Relaxed surfaces of Ca3Zn2Ga (C2/c)

Miller indices refer to the conventional cell with roughly a = 9.7 Å, b = 11.5 Å, c = 6.1 Å, beta = 111.1°. A slab's termination, or an adsorbate's site, needn't be the most stable one. Unless it was free, the lattice is the bulk crystal's, which may come from another functional.

A (010) slab (12 Ca, 4 Ga and 8 Zn atoms), relaxed in r2SCAN:
24
Lattice="6.0818 0 0 -2.2814 9.1004 0 0 0 23.9798" pbc="T T F"
Ca 1.52 0 7.569
Ca 4.81 2.994 7.639
Ca 2.031 6.106 7.639
Ga 4.561 0 8.429
Zn 1.762 3.048 8.585
Zn -1.002 6.053 8.585
Zn 0.161 1.476 9.848
Zn 0.598 7.624 9.848
Ga 3.421 4.55 9.912
Ca 3.206 1.521 10.797
Ca 3.635 7.58 10.797
Ca 0.38 4.55 10.851
Ca 3.421 4.55 13.129
Ca 0.165 1.521 13.182
Ca 0.594 7.58 13.182
Zn 3.202 1.476 14.132
Ga 0.38 4.55 14.068
Zn 3.639 7.624 14.132
Zn 4.803 3.048 15.395
Zn 2.039 6.053 15.395
Ga 1.52 0 15.551
Ca 1.769 2.994 16.341
Ca -1.01 6.106 16.341
Ca 4.561 0 16.411
